Relaxed crystal structures

BaF2 (Pnma), relaxed in PBE:
{"group": "Pnma", "cell": {"a": 6.792, "b": 4.108, "c": 7.988}, "sites": [["Ba", "4c", 0.2499, 0.25, 0.1106], ["F", "4c", 0.0225, 0.25, 0.8366], ["F", "4c", 0.1408, 0.25, 0.4271]]}

SrCl2 (Pnma), relaxed in PBE:
{"group": "Pnma", "cell": {"a": 7.606, "b": 4.627, "c": 9.132}, "sites": [["Sr", "4c", 0.2437, 0.25, 0.1042], ["Cl", "4c", 0.0132, 0.25, 0.8394], ["Cl", "4c", 0.1408, 0.25, 0.4204]]}

MgF2 (Pnma), relaxed in PBE:
{"group": "Pnma", "cell": {"a": 9.858, "b": 3.1, "c": 4.882}, "sites": [["Mg", "4c", 0.1361, 0.25, 0.0451], ["F", "4c", 0.7712, 0.25, 0.1507], ["F", "4c", 0.9686, 0.25, 0.7974]]}

AlOF (Pnma), relaxed in PBE:
{"group": "Pnma", "cell": {"a": 9.033, "b": 2.9, "c": 4.788}, "sites": [["Al", "4c", 0.1598, 0.25, 0.013], ["O", "4c", 0.7712, 0.25, 0.1731], ["F", "4c", 0.9695, 0.25, 0.8096]]}

SrBrCl (Pnma), relaxed in PBE:
{"group": "Pnma", "cell": {"a": 7.951, "b": 4.648, "c": 9.185}, "sites": [["Sr", "4c", 0.2665, 0.25, 0.1201], ["Br", "4c", 0.0268, 0.25, 0.8321], ["Cl", "4c", 0.1435, 0.25, 0.4312]]}

MgCl2 (Pnma), relaxed in PBE:
{"group": "Pnma", "cell": {"a": 12.366, "b": 3.71, "c": 6.119}, "sites": [["Mg", "4c", 0.1305, 0.25, 0.0205], ["Cl", "4c", 0.7829, 0.25, 0.1951], ["Cl", "4c", 0.9632, 0.25, 0.776]]}

SrCl2 (Pnma), relaxed in PBE:
{"group": "Pnma", "cell": {"a": 10.807, "b": 4.64, "c": 7.435}, "sites": [["Sr", "4c", 0.1643, 0.25, 0.1463], ["Cl", "4c", 0.3883, 0.25, 0.3941], ["Cl", "4c", 0.3664, 0.25, 0.8828]]}

CaCl2 (Pnma), relaxed in PBE:
{"group": "Pnma", "cell": {"a": 10.524, "b": 4.311, "c": 7.106}, "sites": [["Ca", "4c", 0.1652, 0.25, 0.1317], ["Cl", "4c", 0.3925, 0.25, 0.38], ["Cl", "4c", 0.3647, 0.25, 0.8735]]}

CaClF (Pnma), relaxed in PBE:
{"group": "Pnma", "cell": {"a": 10.879, "b": 3.914, "c": 5.982}, "sites": [["Ca", "4c", 0.1728, 0.25, -0.0701], ["F", "4c", 0.2985, 0.25, 0.2367], ["Cl", "4c", 0.9262, 0.25, 0.7792]]}

CaClF (Pnma), relaxed in PBE:
{"group": "Pnma", "cell": {"a": 11.902, "b": 3.877, "c": 6.654}, "sites": [["Ca", "4c", 0.1243, 0.25, 0.0628], ["F", "4c", 0.4329, 0.25, 0.4159], ["Cl", "4c", 0.322, 0.25, 0.8486]]}

MgClF (Pnma), relaxed in PBE:
{"group": "Pnma", "cell": {"a": 10.814, "b": 3.44, "c": 6.029}, "sites": [["Mg", "4c", 0.1217, 0.25, 0.0396], ["F", "4c", 0.437, 0.25, 0.3901], ["Cl", "4c", 0.3196, 0.25, 0.8301]]}
